Relaxed structures from a DFT study of interstitial H near the interface of pseudomorphic Si0.75Ge0.25 on Si(001)

They can include metastable forms and reference structures, such as a clean host or a free molecule. Learned potentials proposed many of the starting structures, and made any amorphous part.

A periodic cell (Ge30HSi210, charge +1), relaxed in r2SCAN:
241
Lattice="12.174 0 0 0 12.174 0 0 0 32.9198" pbc="T T T"
Si 7.92 0.599 0.679
Si 11.572 1.855 0.682
Si 3.043 3.034 0.703
Si 6.685 4.29 0.681
Ge 10.35 5.479 0.705
Si 1.834 6.687 0.703
Si 5.473 7.927 0.699
Ge 9.127 9.143 0.699
Ge 0.638 10.308 0.679
Si 4.275 11.565 0.706
Si 6.11 6.111 2.046
Ge 0.029 0.026 2.071
Si 3.663 1.215 2.069
Ge 7.317 2.446 2.069
Si 10.98 3.636 2.092
Si 2.412 4.851 2.054
Si 9.765 7.322 2.099
Si 1.237 8.483 2.101
Si 4.861 9.739 2.08
Si 8.477 10.981 2.081
Si 5.476 1.8 3.443
Ge 4.252 5.5 3.431
Si 7.921 6.736 3.408
Si 1.872 0.609 3.459
Si 9.172 3.032 3.457
Si 0.61 4.278 3.453
Si 11.587 7.899 3.468
Si 3.046 9.135 3.46
Si 6.674 10.352 3.455
Ge 10.326 11.56 3.473
Si 6.079 0.006 4.824
Ge 8.573 4.911 4.805
Si 0.017 6.084 4.847
Si 3.616 7.319 4.837
Si 7.299 8.52 4.789
Si 10.98 9.711 4.824
Si 2.467 10.972 4.818
Si 9.756 1.244 4.86
Ge 1.223 2.436 4.857
Ge 4.873 3.62 4.86
Si 7.923 0.585 6.169
Si 6.726 4.322 6.189
Si 10.397 5.478 6.244
Si 1.828 6.689 6.221
Ge 5.482 7.879 6.201
Ge 9.14 9.079 6.197
Ge 0.623 10.364 6.221
Si 4.265 11.598 6.199
Si 11.551 1.826 6.264
Si 3.035 3.063 6.281
Si 7.612 2.541 7.389
Si 12.154 0.017 7.638
Si 3.58 1.197 7.596
Si 11.003 3.667 7.623
Si 2.434 4.886 7.623
Si 6.091 6.057 7.633
Si 9.729 7.253 7.618
Si 1.207 8.498 7.584
Ge 4.872 9.771 7.602
Ge 8.54 10.962 7.625
H 6.343 2.318 8.319
Si 1.789 0.614 9.009
Si 9.203 3.056 9.023
Si 0.632 4.276 9.011
Si 4.261 5.446 8.986
Si 7.912 6.658 8.976
Ge 11.556 7.915 9.005
Ge 2.999 9.136 9.005
Si 6.701 10.339 8.993
Si 10.37 11.565 9.03
Si 5.17 1.745 9.219
Si 9.731 1.199 10.375
Si 1.234 2.453 10.372
Si 8.477 4.854 10.36
Si 0.019 6.078 10.392
Ge 3.656 7.265 10.416
Ge 7.313 8.502 10.385
Si 10.949 9.755 10.418
Si 2.367 10.973 10.383
Ge 6.12 12.135 10.436
Si 4.808 3.688 10.458
Ge 10.315 5.506 11.746
Si 7.953 0.636 11.808
Ge 11.577 1.796 11.763
Si 2.993 3.057 11.812
Si 6.688 4.25 11.77
Si 1.801 6.673 11.8
Si 5.494 7.871 11.8
Si 9.134 9.158 11.786
Si 0.598 10.338 11.781
Ge 4.19 11.556 11.801
Si 7.313 2.452 13.148
Si 9.691 7.335 13.15
Si 1.231 8.521 13.135
Si 3.601 1.237 13.172
Ge 10.944 3.659 13.19
Si 2.421 4.878 13.183
Si 6.089 6.062 13.167
Ge 4.872 9.693 13.207
Si 8.527 10.967 13.163
Si 0.004 12.131 13.173
Si 1.815 0.57 14.535
Ge 5.468 1.828 14.542
Si 0.626 4.259 14.547
Si 4.257 5.476 14.538
Si 7.9 6.7 14.536
Ge 11.547 7.941 14.519
Si 10.348 11.554 14.529
Si 9.086 3.071 14.553
Si 3.007 9.098 14.568
Si 6.726 10.357 14.559
Ge 9.713 1.218 15.92
Ge 1.22 2.416 15.931
Si 4.864 3.68 15.932
Si 8.505 4.888 15.918
Ge 0.005 6.074 15.946
Si 3.652 7.29 15.92
Si 7.307 8.521 15.911
Si 10.939 9.768 15.931
Si 2.424 10.938 15.913
Si 6.079 12.149 15.933
Si 7.874 0.594 17.311
Si 11.549 1.826 17.323
Si 3.068 3.051 17.307
Si 6.69 4.274 17.287
Si 10.315 5.466 17.306
Si 1.855 6.698 17.316
Si 5.478 7.917 17.273
Si 9.123 9.128 17.284
Si 0.599 10.354 17.284
Si 4.246 11.552 17.279
Si 3.656 1.21 18.648
Si 7.292 2.44 18.649
Si 6.082 6.096 18.648
Si 4.863 9.734 18.645
Si 10.942 3.652 18.667
Si 2.439 4.866 18.668
Si 9.732 7.306 18.652
Si 1.217 8.529 18.65
Si 8.51 10.946 18.657
Si 12.168 12.169 18.66
Si 1.825 0.61 20.009
Si 5.475 1.825 20.014
Si 9.117 3.039 20.018
Si 0.603 4.262 20.015
Si 4.264 5.481 20.018
Si 7.906 6.7 20.012
Si 11.564 7.912 20.007
Si 3.041 9.134 20.012
Si 6.685 10.341 20.013
Si 10.339 11.558 20.013
Si 9.733 1.212 21.373
Si 1.214 2.434 21.37
Si 4.868 3.652 21.374
Si 8.515 4.871 21.371
Si 12.172 6.089 21.372
Si 3.649 7.308 21.373
Si 7.297 8.521 21.376
Si 10.953 9.735 21.371
Si 2.435 10.96 21.372
Si 6.086 12.172 21.372
Si 7.91 0.604 22.733
Si 11.561 1.825 22.728
Si 3.04 3.046 22.73
Si 6.693 4.26 22.733
Si 10.344 5.478 22.728
Si 1.823 6.698 22.731
Si 5.474 7.913 22.734
Si 9.127 9.129 22.732
Si 0.606 10.349 22.728
Si 4.26 11.568 22.731
Si 12.172 0 24.089
Si 3.65 1.22 24.089
Si 7.304 2.433 24.09
Si 10.955 3.652 24.088
Si 2.432 4.872 24.089
Si 6.085 6.086 24.092
Si 9.737 7.302 24.09
Si 1.215 8.524 24.09
Si 4.868 9.741 24.09
Si 8.521 10.955 24.093
Si 1.824 0.612 25.447
Si 5.477 1.826 25.448
Si 9.13 3.041 25.448
Si 0.607 4.263 25.448
Si 4.259 5.478 25.448
Si 7.913 6.693 25.449
Si 11.563 7.914 25.449
Si 3.042 9.134 25.447
Si 6.695 10.347 25.45
Si 10.348 11.566 25.451
Si 6.086 0 26.808
Si 9.74 1.219 26.812
Si 1.218 2.439 26.808
Si 4.87 3.652 26.806
Si 8.52 4.866 26.809
Si -0.001 6.088 26.809
Si 3.652 7.306 26.804
Si 7.307 8.52 26.807
Si 10.958 9.74 26.809
Si 2.436 10.961 26.806
Si 7.911 0.609 28.167
Si 11.569 1.831 28.169
Si 3.047 3.046 28.166
Si 6.694 4.258 28.168
Si 10.346 5.475 28.167
Si 1.828 6.699 28.165
Si 5.48 7.91 28.161
Si 9.132 9.133 28.168
Si 0.612 10.35 28.165
Si 4.26 11.567 28.168
Si 0.009 0.004 29.523
Si 3.656 1.222 29.529
Si 7.302 2.432 29.53
Si 10.959 3.655 29.534
Si 2.44 4.875 29.523
Si 6.082 6.085 29.524
Si 9.736 7.302 29.522
Si 1.224 8.526 29.524
Si 4.875 9.736 29.517
Si 8.524 10.96 29.528
Si 1.832 0.61 30.887
Si 5.478 1.828 30.896
Si 9.128 3.041 30.888
Si 0.62 4.267 30.885
Si 4.259 5.481 30.893
Si 7.906 6.698 30.878
Si 11.567 7.91 30.873
Si 3.057 9.126 30.882
Si 6.694 10.35 30.882
Si 10.356 11.576 30.878
Si 1.226 2.439 32.246
Si 8.501 4.869 32.232
Si 0.025 6.099 32.239
Si 7.279 8.517 32.236
Si 10.96 9.741 32.211
Si 2.48 10.961 32.231
Si 9.748 1.22 32.253
Si 4.861 3.655 32.257
Si 3.653 7.306 32.26
Si 6.091 12.172 32.252

A periodic cell (Ge30HSi210, charge +1), relaxed in r2SCAN:
241
Lattice="12.174 0 0 0 12.174 0 0 0 32.9198" pbc="T T T"
Si 7.913 0.603 0.677
Si 11.56 1.859 0.688
Si 3.035 3.036 0.705
Si 6.676 4.294 0.678
Ge 10.341 5.48 0.707
Si 1.82 6.695 0.696
Si 5.463 7.936 0.693
Ge 9.122 9.156 0.692
Ge 0.624 10.315 0.685
Si 4.266 11.569 0.708
Si 2.388 4.857 2.044
Si 6.1 6.118 2.038
Ge 0.011 0.032 2.082
Si 3.653 1.217 2.076
Ge 7.307 2.45 2.065
Si 10.965 3.638 2.101
Si 9.764 7.336 2.088
Si 1.225 8.486 2.101
Si 4.853 9.743 2.082
Si 8.472 10.988 2.08
Si 5.476 1.793 3.444
Ge 4.227 5.525 3.409
Si 7.914 6.761 3.387
Si 1.86 0.612 3.465
Si 9.152 3.027 3.465
Si 0.597 4.279 3.459
Si 11.578 7.901 3.472
Si 3.034 9.144 3.458
Si 6.668 10.363 3.451
Ge 10.305 11.573 3.491
Si 6.073 0.002 4.838
Ge 4.805 3.619 4.827
Ge 8.575 4.937 4.78
Si 3.597 7.328 4.837
Si 7.294 8.532 4.786
Si 10.974 9.716 4.826
Si 2.457 10.976 4.823
Si 9.729 1.252 4.894
Ge 1.206 2.436 4.865
Si 12.172 6.08 4.855
Si 6.6 4.561 6.034
Si 7.91 0.565 6.203
Si 1.814 6.687 6.226
Ge 5.461 7.928 6.192
Ge 9.144 9.06 6.197
Ge 0.618 10.364 6.226
Si 4.25 11.617 6.2
Si 11.541 1.816 6.275
Si 3.013 3.055 6.296
Si 10.381 5.464 6.261
H 7.238 3.428 6.94
Si 0.001 0.019 7.649
Si 3.642 1.22 7.616
Si 10.959 3.637 7.637
Si 2.415 4.884 7.628
Si 9.729 7.245 7.626
Si 1.206 8.499 7.589
Ge 4.87 9.805 7.613
Ge 8.554 10.93 7.635
Si 6.049 6.128 7.657
Si 7.398 2.138 7.846
Si 1.829 0.624 9.001
Si 5.423 1.824 9.036
Si 0.607 4.262 9.011
Si 4.243 5.441 8.999
Si 7.916 6.644 8.983
Ge 11.559 7.909 9.012
Ge 3.001 9.138 9.009
Si 6.709 10.338 9.012
Si 10.387 11.56 9.037
Si 9.191 3.005 9.076
Si 9.766 1.173 10.424
Si 1.253 2.448 10.368
Si 4.868 3.655 10.404
Si 8.48 4.838 10.374
Si 0.023 6.07 10.394
Ge 3.655 7.267 10.421
Ge 7.314 8.49 10.393
Si 10.958 9.748 10.425
Si 2.378 10.979 10.384
Ge 6.12 12.166 10.413
Ge 10.322 5.502 11.747
Si 7.955 0.617 11.813
Ge 11.617 1.786 11.784
Si 3.042 3.05 11.77
Si 6.689 4.25 11.775
Si 1.806 6.666 11.803
Si 5.496 7.864 11.806
Si 9.139 9.151 11.79
Si 0.611 10.334 11.782
Ge 4.212 11.562 11.787
Si 7.322 2.445 13.145
Si 1.239 8.516 13.137
Si 3.614 1.236 13.16
Ge 10.956 3.654 13.191
Si 2.446 4.86 13.161
Si 6.094 6.058 13.173
Si 9.698 7.33 13.153
Ge 4.881 9.698 13.2
Si 8.53 10.957 13.171
Si 0.022 12.119 13.188
Si 1.836 0.566 14.536
Ge 5.476 1.824 14.538
Si 0.647 4.254 14.534
Si 4.262 5.47 14.538
Si 7.906 6.696 14.538
Ge 11.554 7.938 14.521
Si 10.355 11.548 14.531
Si 9.095 3.066 14.551
Si 3.018 9.096 14.565
Si 6.731 10.349 14.564
Ge 9.72 1.214 15.92
Ge 1.23 2.413 15.927
Si 4.872 3.675 15.931
Si 8.513 4.883 15.917
Ge 0.019 6.067 15.938
Si 3.658 7.287 15.917
Si 7.313 8.516 15.915
Si 10.947 9.763 15.934
Si 2.437 10.934 15.914
Si 6.085 12.146 15.932
Si 7.88 0.591 17.31
Si 11.557 1.824 17.32
Si 3.075 3.048 17.307
Si 6.697 4.27 17.285
Si 10.326 5.462 17.301
Si 1.862 6.697 17.314
Si 5.483 7.912 17.274
Si 9.13 9.125 17.286
Si 0.608 10.352 17.283
Si 4.254 11.549 17.282
Si 3.661 1.208 18.648
Si 7.297 2.437 18.649
Si 6.087 6.092 18.648
Si 9.739 7.302 18.649
Si 1.223 8.527 18.649
Si 4.869 9.73 18.646
Si 10.948 3.65 18.665
Si 2.444 4.864 18.666
Si 8.515 10.944 18.657
Si -0.001 12.167 18.659
Si 1.829 0.609 20.009
Si 5.479 1.823 20.014
Si 9.122 3.037 20.016
Si 0.607 4.262 20.014
Si 4.268 5.479 20.018
Si 7.912 6.698 20.01
Si 11.568 7.91 20.006
Si 3.045 9.133 20.012
Si 6.69 10.339 20.014
Si 10.344 11.558 20.012
Si 9.735 1.211 21.372
Si 1.216 2.434 21.37
Si 4.87 3.65 21.374
Si 8.518 4.869 21.37
Si 0 6.088 21.371
Si 3.652 7.306 21.372
Si 7.301 8.518 21.375
Si 10.955 9.734 21.37
Si 2.437 10.959 21.371
Si 6.088 12.171 21.371
Si 7.912 0.604 22.732
Si 11.563 1.825 22.727
Si 3.041 3.046 22.729
Si 6.695 4.26 22.733
Si 10.346 5.478 22.727
Si 1.825 6.698 22.73
Si 5.476 7.913 22.733
Si 9.129 9.129 22.731
Si 0.607 10.349 22.727
Si 4.261 11.568 22.731
Si 12.171 0.001 24.088
Si 3.65 1.22 24.088
Si 7.304 2.433 24.089
Si 10.955 3.652 24.087
Si 2.432 4.872 24.088
Si 6.085 6.086 24.091
Si 9.737 7.303 24.09
Si 1.215 8.524 24.089
Si 4.868 9.741 24.089
Si 8.521 10.955 24.092
Si 1.823 0.613 25.447
Si 5.476 1.827 25.447
Si 9.129 3.043 25.448
Si 0.606 4.265 25.447
Si 4.258 5.479 25.448
Si 7.912 6.695 25.449
Si 11.562 7.915 25.448
Si 3.041 9.135 25.447
Si 6.693 10.348 25.449
Si 10.346 11.568 25.45
Si 6.082 0.002 26.807
Si 9.738 1.221 26.811
Si 1.216 2.441 26.806
Si 4.867 3.653 26.806
Si 8.518 4.868 26.808
Si 12.17 6.09 26.808
Si 3.649 7.308 26.803
Si 7.303 8.522 26.807
Si 10.954 9.742 26.808
Si 2.433 10.962 26.805
Si 7.907 0.613 28.166
Si 11.565 1.835 28.167
Si 3.043 3.048 28.166
Si 6.69 4.261 28.168
Si 10.343 5.478 28.166
Si 1.824 6.702 28.164
Si 5.475 7.913 28.161
Si 9.127 9.136 28.166
Si 0.608 10.353 28.164
Si 4.256 11.571 28.167
Si 0.004 0.008 29.521
Si 3.649 1.224 29.53
Si 7.296 2.435 29.529
Si 10.954 3.657 29.533
Si 2.434 4.876 29.523
Si 6.076 6.087 29.524
Si 9.73 7.306 29.52
Si 1.217 8.529 29.523
Si 4.868 9.74 29.517
Si 8.518 10.964 29.526
Si 1.825 0.614 30.89
Si 5.471 1.831 30.896
Si 9.122 3.045 30.887
Si 0.614 4.269 30.886
Si 4.252 5.485 30.892
Si 7.9 6.702 30.878
Si 11.559 7.914 30.87
Si 3.049 9.132 30.882
Si 6.687 10.355 30.881
Si 10.35 11.583 30.875
Si 8.494 4.873 32.231
Si 0.013 6.102 32.236
Si 7.273 8.523 32.233
Si 10.954 9.748 32.206
Si 2.469 10.965 32.236
Si 6.082 0.001 32.252
Si 9.741 1.225 32.252
Si 1.216 2.442 32.25
Si 4.852 3.658 32.257
Si 3.643 7.31 32.257

A periodic cell (Ge30HSi210, charge +1), relaxed in r2SCAN:
241
Lattice="12.174 0 0 0 12.174 0 0 0 32.9198" pbc="T T T"
Si 7.922 0.606 0.675
Si 11.569 1.857 0.684
Si 3.044 3.036 0.701
Si 6.687 4.291 0.68
Ge 10.35 5.478 0.705
Si 1.835 6.69 0.699
Si 5.476 7.931 0.697
Ge 9.123 9.141 0.7
Ge 0.633 10.315 0.68
Si 4.275 11.571 0.703
Si 2.411 4.854 2.05
Si 6.113 6.114 2.044
Ge 0.019 0.03 2.078
Si 3.665 1.22 2.07
Ge 7.318 2.449 2.071
Si 10.974 3.636 2.095
Si 9.751 7.315 2.101
Si 1.234 8.487 2.094
Si 4.864 9.746 2.074
Si 8.482 10.988 2.072
Si 5.478 1.801 3.446
Si 0.608 4.279 3.448
Ge 4.254 5.504 3.421
Si 7.917 6.714 3.427
Si 3.044 9.148 3.448
Si 6.679 10.369 3.442
Si 1.87 0.615 3.457
Si 9.169 3.032 3.466
Si 11.576 7.908 3.454
Ge 10.312 11.575 3.486
Si 6.097 0.013 4.829
Ge 8.541 4.881 4.843
Si 12.161 6.088 4.825
Si 3.614 7.328 4.817
Si 7.315 8.536 4.764
Si 10.976 9.717 4.817
Si 2.471 10.98 4.815
Si 9.729 1.249 4.884
Ge 1.214 2.438 4.859
Ge 4.875 3.633 4.853
Si 7.897 0.643 6.214
Si 6.709 4.245 6.242
Si 10.386 5.468 6.245
Si 1.799 6.719 6.177
Ge 5.486 7.927 6.162
Ge 9.143 9.086 6.196
Ge 0.621 10.379 6.21
Si 4.268 11.627 6.187
Si 11.543 1.829 6.263
Si 3.046 3.052 6.263
Si 0.002 0.031 7.635
Si 3.65 1.229 7.614
Si 7.326 2.446 7.615
Si 10.969 3.653 7.631
Si 2.368 4.892 7.551
Si 6.139 6.096 7.559
Si 9.731 7.253 7.612
Si 1.202 8.512 7.572
Ge 4.891 9.803 7.591
Ge 8.549 10.98 7.608
Si 4.166 5.765 8.751
Si 1.833 0.634 8.986
Si 5.511 1.781 8.953
Si 9.145 3.023 8.996
Si 0.615 4.276 9.008
Si 7.92 6.651 8.981
Ge 11.559 7.921 8.999
Ge 2.996 9.191 8.979
Si 6.729 10.337 8.993
Si 10.385 11.573 9.021
H 4.484 4.542 9.713
Si 8.505 4.834 10.346
Si 9.747 1.206 10.37
Si 1.258 2.452 10.353
Si 0.023 6.083 10.382
Ge 3.641 7.347 10.431
Ge 7.332 8.499 10.379
Si 10.961 9.762 10.41
Si 2.377 11.005 10.382
Ge 6.141 12.158 10.396
Si 4.979 3.332 10.613
Ge 10.328 5.504 11.742
Si 7.974 0.614 11.795
Ge 11.601 1.793 11.751
Si 3.01 2.998 11.828
Si 6.762 4.245 11.814
Si 1.805 6.663 11.794
Si 5.522 7.869 11.795
Si 9.152 9.154 11.783
Si 0.614 10.336 11.773
Ge 4.229 11.559 11.771
Si 9.707 7.331 13.146
Si 1.246 8.517 13.131
Si 3.619 1.19 13.196
Si 7.357 2.418 13.168
Ge 10.967 3.653 13.18
Si 2.463 4.865 13.163
Si 6.096 6.059 13.173
Ge 4.89 9.696 13.194
Si 8.543 10.958 13.163
Si 0.019 12.127 13.168
Si 1.823 0.548 14.547
Ge 5.489 1.817 14.547
Si 0.656 4.252 14.529
Si 4.274 5.468 14.544
Si 7.918 6.697 14.533
Ge 11.563 7.936 14.517
Si 10.365 11.547 14.526
Si 9.123 3.06 14.564
Si 3.027 9.092 14.559
Si 6.742 10.349 14.557
Ge 9.737 1.205 15.928
Ge 1.239 2.411 15.925
Si 4.883 3.67 15.934
Si 8.522 4.882 15.915
Ge 0.028 6.065 15.935
Si 3.666 7.287 15.917
Si 7.322 8.516 15.91
Si 10.957 9.761 15.929
Si 2.438 10.92 15.92
Si 6.097 12.138 15.937
Si 7.892 0.586 17.313
Si 11.572 1.82 17.325
Si 3.084 3.044 17.307
Si 6.709 4.268 17.286
Si 10.336 5.46 17.299
Si 1.871 6.692 17.314
Si 5.493 7.911 17.272
Si 9.14 9.123 17.282
Si 0.613 10.343 17.289
Si 4.261 11.544 17.281
Si 3.67 1.203 18.648
Si 7.307 2.434 18.649
Si 6.097 6.09 18.646
Si 9.749 7.3 18.648
Si 4.877 9.727 18.646
Si 10.957 3.648 18.665
Si 2.453 4.861 18.666
Si 1.23 8.52 18.653
Si 8.525 10.939 18.657
Si 0.012 12.162 18.661
Si 1.84 0.605 20.011
Si 5.488 1.82 20.014
Si 9.131 3.034 20.017
Si 0.617 4.258 20.014
Si 4.278 5.476 20.017
Si 7.922 6.695 20.009
Si 11.576 7.905 20.008
Si 3.054 9.128 20.012
Si 6.699 10.336 20.013
Si 10.354 11.554 20.013
Si 9.745 1.208 21.372
Si 1.226 2.43 21.37
Si 4.88 3.647 21.373
Si 8.527 4.867 21.37
Si 0.009 6.084 21.373
Si 3.661 7.302 21.373
Si 7.311 8.515 21.375
Si 10.965 9.73 21.371
Si 2.448 10.954 21.372
Si 6.098 12.167 21.371
Si 7.921 0.601 22.732
Si 11.572 1.822 22.728
Si 3.05 3.043 22.729
Si 6.704 4.256 22.732
Si 10.355 5.474 22.728
Si 1.834 6.695 22.731
Si 5.485 7.909 22.733
Si 9.138 9.125 22.731
Si 0.617 10.345 22.728
Si 4.271 11.564 22.731
Si 3.659 1.217 24.088
Si 7.313 2.429 24.089
Si 10.964 3.649 24.088
Si 2.441 4.868 24.089
Si 6.094 6.083 24.091
Si 9.747 7.299 24.089
Si 1.225 8.521 24.09
Si 4.878 9.738 24.09
Si 8.531 10.951 24.092
Si 0.007 12.171 24.088
Si 1.832 0.61 25.447
Si 5.485 1.824 25.447
Si 9.138 3.04 25.448
Si 0.615 4.261 25.447
Si 4.267 5.476 25.448
Si 7.921 6.692 25.448
Si 11.572 7.912 25.448
Si 3.051 9.132 25.447
Si 6.703 10.345 25.45
Si 10.356 11.565 25.45
Si 9.747 1.217 26.811
Si 1.224 2.437 26.807
Si 4.876 3.65 26.805
Si 8.527 4.864 26.808
Si 0.006 6.087 26.808
Si 3.658 7.304 26.803
Si 7.313 8.519 26.807
Si 10.964 9.738 26.808
Si 2.442 10.959 26.805
Si 6.092 12.172 26.807
Si 7.916 0.609 28.166
Si 11.574 1.83 28.169
Si 3.052 3.046 28.166
Si 6.699 4.258 28.167
Si 10.352 5.475 28.166
Si 1.834 6.699 28.164
Si 5.485 7.91 28.161
Si 9.137 9.132 28.167
Si 0.618 10.35 28.164
Si 4.265 11.568 28.167
Si 0.011 0.003 29.523
Si 3.658 1.222 29.528
Si 7.306 2.433 29.528
Si 10.963 3.655 29.532
Si 2.444 4.874 29.523
Si 6.086 6.085 29.523
Si 9.741 7.302 29.521
Si 1.228 8.525 29.524
Si 4.878 9.736 29.517
Si 8.527 10.96 29.526
Si 1.834 0.612 30.887
Si 5.48 1.83 30.894
Si 9.131 3.043 30.885
Si 0.622 4.267 30.885
Si 4.263 5.482 30.892
Si 7.909 6.699 30.877
Si 11.57 7.91 30.872
Si 3.059 9.128 30.883
Si 6.696 10.353 30.88
Si 10.357 11.576 30.878
Si 6.093 0.001 32.249
Si 9.75 1.222 32.25
Si 1.226 2.44 32.247
Si 8.502 4.869 32.23
Si 0.025 6.1 32.238
Si 7.28 8.52 32.232
Si 10.958 9.739 32.213
Si 2.478 10.964 32.232
Si 4.863 3.657 32.256
Si 3.656 7.307 32.259
